Relaxed structures from a DFT study of Cu on Si's site at the C core of the basal 90° Shockley partial in SiC (P63mc)

They can include metastable forms and reference structures, such as a clean host or a free molecule. Learned potentials proposed many of the starting structures, and made any amorphous part.

The defect in the dipole's cell (C448CuSi447, charge -1, net moment 2 μB), relaxed in r2SCAN:
896
Lattice="19.5527 -20.1928 -1.5565 17.7566 20.1928 1.5522 0 0 12.3107" pbc="T T T"
C 8.89 -5.504 -0.065
C 17.573 -17.966 -0.011
Si 19.365 -17.344 -0.005
C 19.452 -15.45 -0.006
Si 15.939 -14.796 -0.008
Si 21.245 -14.828 -0.005
C 15.97 -12.905 -0.009
C 21.283 -12.922 -0.008
Si 14.207 -12.275 -0.01
Si 19.514 -12.29 -0.008
Si 24.855 -12.314 -0.014
C 14.205 -10.401 -0.012
C 19.521 -10.396 -0.009
C 24.865 -10.398 -0.01
Si 12.43 -9.789 -0.014
Si 17.744 -9.766 -0.01
Si 23.086 -9.758 -0.008
Si 28.434 -9.765 -0.011
C 12.412 -7.916 -0.02
C 17.721 -7.873 -0.01
C 23.076 -7.845 -0.007
C 28.443 -7.832 -0.005
Si 8.883 -7.351 -0.036
Si 14.172 -7.282 -0.013
Si 19.491 -7.242 -0.008
Si 24.859 -7.201 -0.005
Si 30.235 -7.208 -0.014
C 14.132 -5.407 -0.011
C 19.438 -5.352 -0.007
C 24.83 -5.287 -0.001
C 30.261 -5.289 -0.018
Si 10.645 -4.886 -0.022
Si 5.409 -4.809 -0.021
Si 15.876 -4.749 -0.008
Si 21.203 -4.707 -0.008
Si 32.081 -4.69 -0.009
Si 26.619 -4.62 0.034
C 10.658 -3.059 -0.014
C 5.489 -2.926 -0.019
C 15.779 -2.859 -0.002
C 21.088 -2.812 -0.011
C 32.162 -2.784 -0.014
Si 13.993 -2.254 -0.001
Si 3.789 -2.236 0.013
Si 19.268 -2.198 -0.006
Si 24.643 -2.117 0.014
Si 30.374 -2.109 -0.026
C 13.798 -0.37 0.022
C 19.061 -0.313 -0.004
C 36.006 -0.305 -0.004
C 26.564 -2.684 0.094
C 4.051 -0.347 0.076
Si 5.935 0.248 0.133
Si 12.005 0.231 0.061
Si 27.17 0.537 0.373
Si 9.429 0.204 1.175
C 9.094 2.052 1.301
C 8.071 -3.024 1.356
Si 25.079 0.534 1.405
C 20.218 -17.982 1.538
Si 22.031 -17.368 1.544
C 22.116 -15.468 1.536
C 16.804 -15.433 1.53
Si 23.923 -14.858 1.531
Si 18.585 -14.81 1.531
C 13.326 -12.882 1.53
C 18.623 -12.913 1.53
C 23.953 -12.939 1.528
Si 16.858 -12.282 1.529
Si 22.181 -12.299 1.53
C 11.55 -10.41 1.526
C 16.86 -10.398 1.528
C 22.191 -10.395 1.531
C 27.541 -10.41 1.527
Si 9.773 -9.806 1.523
Si 15.085 -9.776 1.527
Si 20.41 -9.764 1.53
Si 25.763 -9.758 1.529
C 9.765 -7.942 1.51
C 15.064 -7.893 1.525
C 20.392 -7.863 1.531
C 25.763 -7.832 1.533
Si 11.53 -7.323 1.525
Si 16.825 -7.257 1.529
Si 22.168 -7.227 1.532
Si 27.55 -7.19 1.538
C 6.257 -5.455 1.515
C 11.51 -5.464 1.527
C 16.774 -5.372 1.531
C 22.12 -5.331 1.533
C 27.557 -5.268 1.549
Si 8.029 -4.871 1.454
Si 13.243 -4.786 1.527
Si 18.528 -4.727 1.532
Si 23.893 -4.677 1.535
Si 29.385 -4.657 1.535
C 2.884 -2.876 1.541
C 13.173 -2.899 1.538
C 18.416 -2.834 1.534
C 23.777 -2.782 1.537
C 29.454 -2.759 1.536
Si 6.371 -2.349 1.526
Si 11.402 -2.31 1.52
Si 16.613 -2.217 1.54
Si 21.94 -2.176 1.534
Si 33.116 -2.174 1.529
C 21.695 -0.293 1.531
C 33.357 -0.282 1.503
Si 19.896 0.328 1.54
Si 35.159 0.335 1.527
Si 29.925 0.394 1.526
C 3.325 2.192 1.548
C 14.396 2.177 1.547
C 19.73 2.22 1.542
Si 10.777 2.749 1.495
Si 16.161 2.821 1.545
Si 21.472 2.865 1.54
Si 31.856 2.894 1.546
C 5.247 4.693 1.545
C 10.7 4.658 1.531
C 16.075 4.713 1.542
C 21.4 4.749 1.546
C 31.92 4.78 1.545
Si 7.062 5.292 1.526
Si 12.473 5.313 1.539
Si 17.842 5.355 1.543
Si 28.427 5.459 1.55
C 7.075 7.234 1.528
C 12.45 7.227 1.542
C 17.802 7.251 1.544
C 23.121 7.283 1.548
C 28.427 7.323 1.543
Si 10.658 7.852 1.542
Si 16.016 7.869 1.544
Si 21.344 7.888 1.545
Si 26.652 7.917 1.549
C 10.661 9.774 1.544
C 16.009 9.765 1.545
C 21.331 9.765 1.543
C 26.645 9.777 1.538
Si 14.23 10.401 1.546
Si 19.559 10.396 1.544
Si 24.868 10.385 1.54
C 14.252 12.308 1.549
C 19.573 12.286 1.546
C 24.867 12.251 1.535
Si 16.041 12.929 1.548
Si 21.348 12.899 1.542
C 21.389 14.779 1.543
Si 27.661 -2.094 1.61
C 11.171 -0.43 1.58
C 1.335 -0.32 1.553
C 16.399 -0.332 1.556
Si 3.144 0.303 1.573
Si 14.577 0.285 1.579
C 30.081 2.288 1.56
C 24.912 2.386 1.553
Si 5.176 2.784 1.577
Si 26.663 2.991 1.603
C 26.666 4.847 1.575
Si 23.149 5.404 1.552
C 16.095 14.823 1.551
Si 17.892 15.449 1.551
C 18.002 17.344 1.556
Si 16.255 17.994 1.554
C 28.155 -0.24 1.74
C 6.737 -0.517 1.763
C 8.274 -0.516 2.446
Si 8.808 -2.342 2.896
Cu 7.878 2.653 2.881
Si 8.883 -7.336 3.044
C 8.879 -5.478 3.017
Si 10.617 -4.826 3.046
C 10.576 -2.933 3.05
Si 24.684 -2.121 3.046
C 24.412 -0.238 3.002
C 30.818 -0.25 3.017
Si 22.556 0.359 3.05
C 7.968 4.746 3.047
C 17.567 -17.965 3.07
Si 19.36 -17.343 3.075
C 19.449 -15.449 3.072
Si 15.95 -14.782 3.07
Si 21.242 -14.826 3.072
C 15.977 -12.897 3.069
C 21.281 -12.921 3.069
Si 14.209 -12.277 3.07
Si 19.512 -12.29 3.07
Si 24.856 -12.314 3.065
C 14.207 -10.404 3.067
C 19.52 -10.396 3.069
C 24.866 -10.397 3.068
Si 12.433 -9.793 3.064
Si 17.743 -9.767 3.068
Si 23.086 -9.758 3.069
Si 28.434 -9.763 3.068
C 12.419 -7.926 3.059
C 17.72 -7.875 3.068
C 23.077 -7.845 3.07
C 28.443 -7.831 3.077
Si 14.174 -7.283 3.063
Si 19.49 -7.243 3.07
Si 24.86 -7.202 3.071
Si 30.235 -7.208 3.079
C 14.134 -5.407 3.063
C 19.436 -5.353 3.071
C 24.833 -5.29 3.071
C 30.263 -5.289 3.087
Si 5.409 -4.814 3.064
Si 15.875 -4.746 3.07
Si 21.201 -4.709 3.071
Si 32.088 -4.698 3.077
Si 26.623 -4.622 3.078
C 5.492 -2.94 3.071
C 15.774 -2.854 3.076
C 21.082 -2.817 3.071
C 32.181 -2.803 3.081
C 26.572 -2.689 3.081
Si 3.776 -2.251 3.082
Si 13.982 -2.246 3.082
Si 19.265 -2.2 3.074
Si 30.412 -2.113 3.072
C 3.948 -0.369 3.115
C 13.707 -0.367 3.135
C 19.05 -0.316 3.072
C 35.994 -0.304 3.078
Si 0.499 0.319 3.097
Si 17.251 0.311 3.084
Si 32.562 0.36 3.055
C 5.912 2.095 3.109
C 11.679 2.12 3.081
C 17.078 2.204 3.081
C 22.357 2.246 3.082
C 32.707 2.255 3.079
C 27.526 2.377 3.15
Si 13.459 2.781 3.087
Si 18.829 2.843 3.079
Si 24.072 2.929 3.102
Si 34.482 2.87 3.08
Si 29.276 2.999 3.095
C 13.385 4.681 3.081
C 18.746 4.73 3.081
C 24.033 4.801 3.102
C 29.3 4.851 3.084
Si 9.76 5.269 3.067
Si 15.16 5.334 3.083
Si 20.503 5.374 3.083
Si 25.784 5.445 3.108
Si 31.07 5.436 3.084
C 9.771 7.217 3.079
C 15.127 7.239 3.083
C 20.466 7.262 3.083
C 25.771 7.311 3.091
Si 7.981 7.851 3.075
Si 13.335 7.858 3.083
Si 18.685 7.878 3.083
Si 23.995 7.905 3.086
Si 29.311 7.92 3.083
C 13.334 9.767 3.085
C 18.674 9.765 3.083
C 23.985 9.77 3.08
Si 11.554 10.417 3.084
Si 16.9 10.398 3.084
Si 22.212 10.391 3.081
C 11.57 12.343 3.088
C 16.919 12.296 3.086
C 22.218 12.27 3.081
Si 13.367 12.95 3.087
Si 18.7 12.917 3.085
Si 23.991 12.871 3.073
C 18.752 14.806 3.088
C 13.412 14.851 3.088
Si 20.538 15.427 3.084
Si 15.222 15.466 3.089
C 15.326 17.364 3.091
Si 18.909 17.978 3.096
Si 11.824 0.224 3.177
Si 5.734 0.253 3.154
Si 27.875 0.564 3.445
Si 8.326 0.255 4.252
C 8.057 -3.002 4.486
Si 29.969 0.54 4.475
C 20.211 -17.979 4.619
Si 22.018 -17.361 4.623
C 22.113 -15.464 4.613
C 16.802 -15.435 4.61
Si 23.919 -14.853 4.602
Si 18.583 -14.811 4.612
C 13.323 -12.889 4.608
C 18.622 -12.913 4.61
C 23.951 -12.938 4.605
Si 16.858 -12.281 4.609
Si 22.179 -12.298 4.608
C 11.55 -10.41 4.603
C 16.86 -10.398 4.608
C 22.191 -10.395 4.608
C 27.541 -10.408 4.605
Si 9.774 -9.806 4.598
Si 15.085 -9.774 4.605
Si 20.41 -9.762 4.608
Si 25.762 -9.756 4.607
C 9.766 -7.944 4.582
C 15.063 -7.891 4.604
C 20.394 -7.86 4.608
C 25.762 -7.83 4.611
Si 11.528 -7.319 4.588
Si 16.825 -7.256 4.607
Si 22.171 -7.224 4.609
Si 27.545 -7.181 4.616
C 6.258 -5.461 4.596
C 11.507 -5.455 4.579
C 16.773 -5.371 4.608
C 22.127 -5.326 4.61
C 27.535 -5.244 4.628
Si 8.02 -4.861 4.552
Si 13.248 -4.795 4.601
Si 18.527 -4.727 4.61
Si 23.905 -4.67 4.609
Si 29.339 -4.606 4.612
C 2.886 -2.871 4.625
C 13.182 -2.916 4.609
C 18.414 -2.834 4.613
C 23.811 -2.767 4.6
C 29.337 -2.631 4.608
Si 11.414 -2.356 4.62
Si 6.377 -2.287 4.603
Si 16.613 -2.217 4.615
Si 21.952 -2.174 4.603
Si 33.127 -2.175 4.612
C 1.347 -0.321 4.647
C 16.41 -0.332 4.622
C 21.696 -0.294 4.58
C 33.357 -0.283 4.61
Si 14.598 0.288 4.637
Si 19.895 0.327 4.601
Si 35.156 0.336 4.621
Si 25.12 0.386 4.601
C 8.858 2.063 4.573
C 14.407 2.18 4.622
C 19.725 2.22 4.617
C 24.959 2.284 4.633
C 30.139 2.391 4.623
Si 10.684 2.685 4.59
Si 5.167 2.77 4.632
Si 16.166 2.824 4.62
Si 21.465 2.865 4.618
Si 31.89 2.936 4.62
C 10.666 4.623 4.612
C 5.248 4.685 4.627
C 16.078 4.714 4.62
C 21.397 4.751 4.622
C 31.94 4.809 4.621
Si 7.063 5.286 4.591
Si 12.455 5.294 4.617
Si 17.844 5.356 4.621
Si 23.143 5.417 4.628
Si 28.427 5.448 4.633
C 7.076 7.231 4.617
C 12.442 7.217 4.621
C 17.803 7.251 4.622
C 23.117 7.291 4.625
C 28.427 7.316 4.624
Si 10.656 7.854 4.616
Si 16.016 7.869 4.621
Si 21.341 7.891 4.622
Si 26.652 7.916 4.627
C 10.661 9.775 4.623
C 16.009 9.765 4.623
C 21.329 9.767 4.621
C 26.645 9.775 4.616
Si 14.231 10.403 4.623
Si 19.558 10.397 4.622
Si 24.87 10.387 4.617
C 14.252 12.311 4.626
C 19.572 12.286 4.623
C 24.868 12.256 4.611
Si 16.041 12.929 4.625
Si 21.347 12.899 4.621
C 16.095 14.824 4.627
C 21.388 14.778 4.622
Si 17.891 15.45 4.628
C 18 17.347 4.634
Si 16.251 17.994 4.632
Si 27.381 -2.065 4.676
C 6.594 -0.399 4.683
Si 3.167 0.299 4.671
C 3.324 2.188 4.66
Si 26.669 2.973 4.677
C 26.664 4.833 4.65
C 11.027 -0.528 4.826
C 26.894 -0.233 4.801
C 9.481 -0.537 5.486
Si 8.969 -2.373 5.958
C 17.57 -17.965 6.148
Si 15.938 -14.795 6.147
C 15.969 -12.905 6.146
C 21.282 -12.921 6.148
Si 14.206 -12.274 6.145
Si 19.513 -12.289 6.148
Si 24.854 -12.313 6.141
C 14.205 -10.401 6.143
C 19.521 -10.396 6.147
C 24.866 -10.399 6.146
Si 12.43 -9.788 6.141
Si 17.743 -9.766 6.146
Si 23.085 -9.758 6.147
Si 28.434 -9.763 6.144
C 12.412 -7.915 6.135
C 17.721 -7.873 6.145
C 23.077 -7.845 6.148
Si 8.883 -7.349 6.118
Si 14.171 -7.281 6.142
Si 19.491 -7.242 6.147
Si 24.859 -7.2 6.15
Si 30.235 -7.207 6.142
C 8.889 -5.501 6.089
C 14.131 -5.405 6.144
C 19.438 -5.351 6.148
C 30.261 -5.289 6.138
Si 10.642 -4.88 6.132
Si 5.409 -4.808 6.132
Si 15.875 -4.747 6.148
Si 21.203 -4.707 6.148
Si 32.081 -4.69 6.147
C 10.65 -3.049 6.14
C 5.49 -2.924 6.133
C 21.088 -2.812 6.145
C 32.162 -2.784 6.142
Si 19.268 -2.198 6.149
Si 30.374 -2.109 6.129
C 24.235 -0.262 6.105
C 30.639 -0.217 6.082
Si 22.492 0.35 6.13
Si 32.494 0.37 6.128
C 11.704 2.125 6.142
Si 7.949 2.728 6.081
C 7.957 4.649 6.134
Si 9.76 5.279 6.143
Si 19.362 -17.343 6.155
C 19.451 -15.449 6.151
Si 21.243 -14.825 6.151
C 28.443 -7.831 6.15
C 24.83 -5.287 6.154
Si 26.619 -4.62 6.189
C 15.775 -2.857 6.154
C 26.564 -2.684 6.249
Si 13.989 -2.251 6.155
Si 3.789 -2.236 6.166
Si 24.643 -2.117 6.169
C 13.788 -0.366 6.179
C 4.05 -0.346 6.228
C 19.06 -0.313 6.152
C 36.005 -0.305 6.154
Si 11.991 0.235 6.219
Si 0.493 0.322 6.173
Si 17.245 0.311 6.164
C 6.09 2.142 6.189
C 17.075 2.203 6.162
C 22.349 2.245 6.152
C 32.694 2.256 6.158
C 27.514 2.354 6.228
Si 13.472 2.794 6.153
Si 18.829 2.84 6.159
Si 24.067 2.934 6.155
Si 29.268 2.947 6.177
Si 34.478 2.867 6.162
C 13.389 4.689 6.157
C 18.746 4.729 6.16
C 24.03 4.803 6.16
C 29.293 4.82 6.17
Si 15.163 5.338 6.157
Si 20.504 5.373 6.161
Si 25.784 5.443 6.182
Si 31.063 5.425 6.162
C 9.761 7.212 6.154
C 15.128 7.24 6.16
C 20.466 7.262 6.161
C 25.771 7.31 6.168
Si 7.977 7.861 6.152
Si 13.336 7.857 6.158
Si 18.685 7.878 6.161
Si 23.995 7.904 6.163
Si 29.311 7.921 6.16
C 13.336 9.765 6.161
C 18.674 9.765 6.161
C 23.985 9.77 6.157
Si 11.556 10.413 6.162
Si 16.899 10.398 6.162
Si 22.212 10.391 6.159
C 11.576 12.332 6.167
C 16.919 12.297 6.164
C 22.218 12.27 6.158
Si 13.37 12.947 6.167
Si 18.7 12.918 6.163
Si 23.992 12.869 6.152
C 13.417 14.847 6.17
C 18.752 14.807 6.166
Si 20.538 15.429 6.165
Si 15.225 15.465 6.168
C 15.333 17.363 6.172
Si 18.91 17.979 6.178
Si 5.933 0.249 6.272
Si 27.17 0.537 6.528
Si 9.402 0.212 7.346
C 8.072 -3.024 7.511
Si 8.03 -4.872 7.609
Si 25.079 0.534 7.56
C 8.968 2.1 7.573
C 20.226 -17.98 7.694
C 22.118 -15.466 7.691
C 16.803 -15.432 7.686
Si 23.923 -14.855 7.686
Si 18.583 -14.808 7.687
C 13.326 -12.882 7.685
C 18.622 -12.912 7.686
C 23.953 -12.94 7.683
Si 16.857 -12.281 7.684
Si 22.18 -12.298 7.686
C 11.549 -10.41 7.681
C 16.86 -10.398 7.683
C 22.192 -10.395 7.686
C 27.541 -10.41 7.683
Si 9.773 -9.805 7.678
Si 15.085 -9.776 7.682
Si 20.41 -9.763 7.686
Si 25.762 -9.758 7.685
C 9.765 -7.942 7.665
C 15.064 -7.893 7.68
C 20.392 -7.863 7.686
C 25.763 -7.833 7.688
Si 11.529 -7.322 7.679
Si 16.825 -7.256 7.684
Si 22.169 -7.227 7.687
Si 27.55 -7.19 7.693
C 6.257 -5.455 7.669
C 11.509 -5.461 7.68
C 16.774 -5.371 7.686
C 22.12 -5.332 7.688
C 27.557 -5.268 7.705
Si 13.241 -4.784 7.682
Si 18.528 -4.726 7.687
Si 23.893 -4.677 7.691
Si 29.385 -4.657 7.691
C 2.888 -2.871 7.698
C 13.168 -2.895 7.693
C 18.415 -2.834 7.689
C 23.777 -2.782 7.692
C 29.454 -2.759 7.691
Si 6.372 -2.353 7.679
Si 11.394 -2.306 7.676
Si 16.612 -2.216 7.695
Si 21.94 -2.176 7.689
Si 33.116 -2.174 7.685
C 11.155 -0.419 7.739
C 1.341 -0.318 7.71
C 16.397 -0.331 7.711
C 21.696 -0.293 7.686
C 33.356 -0.281 7.659
Si 3.152 0.303 7.726
Si 14.573 0.285 7.734
Si 19.897 0.328 7.695
Si 35.158 0.336 7.684
Si 29.925 0.394 7.682
C 3.346 2.194 7.714
C 14.392 2.178 7.704
C 19.731 2.22 7.696
C 30.081 2.288 7.716
C 24.912 2.386 7.708
Si 5.181 2.795 7.704
Si 10.755 2.756 7.667
Si 16.16 2.821 7.7
Si 21.472 2.865 7.695
Si 31.856 2.894 7.702
C 5.247 4.697 7.699
C 10.691 4.66 7.687
C 16.074 4.712 7.698
C 21.4 4.749 7.701
C 26.666 4.847 7.73
C 31.92 4.78 7.701
Si 7.058 5.305 7.67
Si 12.471 5.313 7.695
Si 17.841 5.355 7.698
Si 23.149 5.404 7.707
Si 28.427 5.459 7.705
C 7.078 7.23 7.689
C 12.447 7.226 7.698
C 17.802 7.25 7.699
C 23.121 7.283 7.703
C 28.427 7.323 7.699
Si 10.655 7.85 7.695
Si 16.015 7.869 7.7
Si 21.344 7.888 7.7
Si 26.652 7.917 7.704
C 10.66 9.772 7.701
C 16.009 9.764 7.701
C 21.331 9.765 7.698
C 26.645 9.777 7.693
Si 14.23 10.401 7.702
Si 19.559 10.396 7.7
Si 24.868 10.385 7.695
C 14.252 12.308 7.705
C 19.573 12.286 7.701
C 24.867 12.252 7.69
Si 16.041 12.929 7.704
Si 21.349 12.9 7.698
C 16.095 14.823 7.707
C 21.39 14.78 7.699
Si 17.892 15.449 7.707
C 18.001 17.344 7.714
Si 16.254 17.994 7.711
Si 27.661 -2.094 7.765
Si 26.663 2.991 7.759
C 6.743 -0.521 7.913
C 28.155 -0.24 7.895
C 8.277 -0.526 8.62
Si 8.807 -2.353 9.056
Si 7.944 2.718 9.13
C 17.568 -17.965 9.223
Si 19.361 -17.342 9.228
C 19.449 -15.448 9.226
Si 15.949 -14.782 9.225
Si 21.242 -14.824 9.228
C 15.976 -12.897 9.225
C 21.281 -12.921 9.225
Si 14.209 -12.276 9.225
Si 19.512 -12.289 9.225
Si 24.857 -12.318 9.22
C 14.207 -10.404 9.222
C 19.52 -10.396 9.225
C 24.868 -10.401 9.224
Si 12.432 -9.793 9.219
Si 17.743 -9.767 9.224
Si 23.087 -9.759 9.225
Si 28.434 -9.763 9.224
C 12.418 -7.926 9.213
C 17.72 -7.875 9.223
C 23.077 -7.846 9.226
C 28.443 -7.831 9.233
Si 8.883 -7.337 9.199
Si 14.174 -7.283 9.217
Si 19.49 -7.243 9.225
Si 24.86 -7.202 9.227
Si 30.235 -7.207 9.234
C 8.879 -5.479 9.172
C 14.134 -5.407 9.217
C 19.436 -5.353 9.226
C 24.833 -5.29 9.227
C 30.262 -5.289 9.242
Si 5.41 -4.815 9.219
Si 10.617 -4.828 9.201
Si 15.875 -4.746 9.224
Si 21.201 -4.709 9.226
Si 32.088 -4.698 9.232
Si 26.622 -4.622 9.234
C 5.496 -2.939 9.227
C 10.575 -2.936 9.207
C 15.773 -2.854 9.231
C 21.082 -2.817 9.226
C 32.181 -2.803 9.237
C 26.572 -2.689 9.236
Si 3.786 -2.245 9.237
Si 13.981 -2.246 9.237
Si 19.266 -2.2 9.229
Si 24.684 -2.121 9.201
Si 30.412 -2.113 9.228
C 19.051 -0.316 9.227
C 35.997 -0.303 9.234
C 24.412 -0.238 9.157
C 30.817 -0.25 9.173
Si 17.252 0.311 9.238
Si 22.556 0.359 9.205
Si 32.561 0.36 9.21
C 6.066 2.132 9.231
C 11.669 2.12 9.238
C 17.082 2.204 9.234
C 22.357 2.246 9.237
C 32.705 2.255 9.235
Si 13.458 2.78 9.243
Si 18.831 2.843 9.233
Si 34.48 2.871 9.236
C 7.955 4.642 9.189
C 13.383 4.68 9.236
C 18.747 4.73 9.236
C 29.3 4.851 9.24
Si 9.761 5.273 9.225
Si 15.16 5.334 9.238
Si 20.504 5.374 9.238
Si 31.07 5.437 9.239
C 9.76 7.206 9.234
C 15.126 7.238 9.239
C 20.467 7.262 9.238
C 25.771 7.311 9.247
Si 7.979 7.858 9.231
Si 13.334 7.858 9.239
Si 18.686 7.878 9.238
Si 23.996 7.905 9.241
Si 29.311 7.92 9.238
C 13.334 9.766 9.241
C 18.674 9.765 9.238
C 23.985 9.77 9.235
Si 11.554 10.416 9.24
Si 16.9 10.399 9.239
Si 22.213 10.392 9.237
C 11.57 12.343 9.244
C 16.92 12.297 9.242
C 22.218 12.27 9.236
Si 13.367 12.95 9.242
Si 18.701 12.918 9.241
Si 23.991 12.871 9.228
C 18.754 14.807 9.243
C 13.411 14.851 9.243
Si 20.54 15.429 9.24
Si 15.222 15.466 9.245
C 15.326 17.364 9.247
C 13.705 -0.366 9.29
C 3.972 -0.35 9.27
Si 5.769 0.243 9.305
Si 11.822 0.22 9.335
Si 0.503 0.321 9.253
C 27.526 2.377 9.305
Si 2.487 2.829 9.256
Si 24.072 2.929 9.257
Si 29.276 2.999 9.25
C 24.033 4.801 9.257
Si 25.784 5.445 9.263
Si 18.911 17.98 9.252
Si 27.875 0.564 9.601
Si 8.345 0.216 10.446
C 8.056 -3.011 10.645
Si 29.968 0.54 10.63
C 9.766 -7.944 10.738
Si 11.529 -7.321 10.743
C 11.509 -5.459 10.734
Si 8.02 -4.867 10.708
C 21.696 -0.294 10.735
C 8.798 2.078 10.653
C 20.218 -17.979 10.763
Si 22.028 -17.362 10.771
C 22.116 -15.465 10.764
C 16.802 -15.435 10.764
Si 23.923 -14.857 10.764
Si 18.584 -14.811 10.767
C 13.323 -12.889 10.764
C 18.622 -12.913 10.765
C 23.952 -12.941 10.758
Si 16.858 -12.282 10.764
Si 22.18 -12.299 10.763
C 11.55 -10.41 10.758
C 16.86 -10.398 10.763
C 22.191 -10.395 10.763
C 27.541 -10.41 10.759
Si 9.774 -9.807 10.753
Si 15.085 -9.774 10.761
Si 20.411 -9.763 10.763
Si 25.762 -9.757 10.763
C 15.063 -7.891 10.758
C 20.394 -7.861 10.764
C 25.762 -7.831 10.766
Si 16.825 -7.256 10.761
Si 22.171 -7.225 10.765
Si 27.545 -7.181 10.772
C 6.257 -5.463 10.752
C 16.773 -5.372 10.763
C 22.127 -5.326 10.765
C 27.535 -5.245 10.784
Si 13.249 -4.798 10.756
Si 18.527 -4.727 10.765
Si 23.905 -4.67 10.764
Si 29.339 -4.606 10.767
C 2.89 -2.866 10.778
C 13.187 -2.92 10.764
C 18.414 -2.835 10.767
C 23.811 -2.767 10.756
C 29.337 -2.631 10.763
Si 11.419 -2.364 10.776
Si 6.378 -2.295 10.765
Si 16.614 -2.217 10.77
Si 21.952 -2.174 10.759
Si 33.127 -2.175 10.767
Si 27.38 -2.066 10.831
C 6.597 -0.402 10.848
C 1.357 -0.318 10.8
C 16.413 -0.332 10.776
C 33.357 -0.283 10.765
Si 3.18 0.299 10.828
Si 14.603 0.287 10.79
Si 19.895 0.327 10.756
Si 35.156 0.337 10.775
Si 25.119 0.386 10.757
C 3.365 2.188 10.797
C 14.418 2.18 10.769
C 19.725 2.22 10.771
C 24.959 2.284 10.789
C 30.139 2.391 10.779
Si 10.69 2.677 10.76
Si 5.208 2.779 10.8
Si 16.173 2.824 10.771
Si 21.465 2.865 10.773
Si 31.889 2.937 10.776
Si 26.669 2.973 10.832
C 10.66 4.616 10.769
C 5.257 4.686 10.78
C 16.08 4.714 10.774
C 21.397 4.751 10.777
C 26.664 4.834 10.806
C 31.939 4.809 10.777
Si 7.069 5.285 10.757
Si 12.455 5.291 10.774
Si 17.845 5.357 10.775
Si 23.143 5.417 10.783
Si 28.426 5.448 10.788
C 7.082 7.219 10.766
C 12.439 7.214 10.775
C 17.804 7.252 10.776
C 23.117 7.291 10.78
C 28.427 7.316 10.779
Si 10.653 7.85 10.775
Si 16.017 7.87 10.776
Si 21.342 7.891 10.778
Si 26.652 7.915 10.782
C 10.66 9.772 10.777
C 16.01 9.765 10.777
C 21.329 9.767 10.776
C 26.645 9.775 10.771
Si 14.231 10.403 10.778
Si 19.558 10.397 10.777
Si 24.869 10.386 10.772
C 14.252 12.311 10.781
C 19.572 12.286 10.779
C 24.868 12.255 10.766
Si 16.041 12.93 10.78
Si 21.347 12.899 10.776
C 16.095 14.824 10.783
C 21.389 14.779 10.777
Si 17.892 15.451 10.783
C 18.002 17.348 10.79
Si 16.252 17.994 10.787
C 11.037 -0.537 10.981
C 26.894 -0.233 10.956
C 9.496 -0.572 11.645
Si 8.978 -2.387 12.115
C 30.64 -0.217 12.237
C 24.234 -0.262 12.26
Si 0.495 0.322 12.325
Si 17.246 0.31 12.319
Si 22.491 0.35 12.285
Si 32.495 0.371 12.282
C 11.739 2.121 12.28
C 17.076 2.203 12.316
C 22.348 2.245 12.308
C 32.695 2.256 12.313
Si 7.972 2.712 12.279
Si 13.488 2.794 12.299
Si 18.83 2.84 12.314
Si 24.067 2.934 12.311
Si 29.267 2.947 12.333
Si 34.478 2.867 12.316
C 7.964 4.639 12.292
C 13.394 4.689 12.31
C 18.746 4.729 12.315
C 24.03 4.803 12.315
C 29.293 4.82 12.326
Si 9.762 5.274 12.31
Si 15.166 5.339 12.312
Si 20.504 5.373 12.316
Si 25.784 5.443 12.337
Si 31.063 5.425 12.317
C 9.762 7.209 12.312
C 15.129 7.241 12.314
C 20.466 7.262 12.317
C 25.771 7.31 12.323
Si 7.979 7.858 12.308
Si 13.337 7.857 12.313
Si 18.686 7.878 12.316
Si 23.995 7.904 12.319
Si 29.311 7.921 12.316
C 13.336 9.765 12.315
C 18.674 9.765 12.316
C 23.985 9.77 12.313
Si 11.556 10.413 12.317
Si 16.9 10.399 12.317
Si 22.212 10.391 12.314
C 11.576 12.332 12.321
C 16.919 12.297 12.319
C 22.218 12.269 12.313
Si 13.37 12.947 12.322
Si 18.701 12.919 12.318
Si 23.991 12.867 12.308
C 13.417 14.847 12.325
C 18.754 14.808 12.321
Si 20.54 15.431 12.319
Si 15.225 15.465 12.323
C 15.333 17.363 12.327
Si 18.913 17.98 12.332
C 6.099 2.139 12.356
C 27.514 2.354 12.384
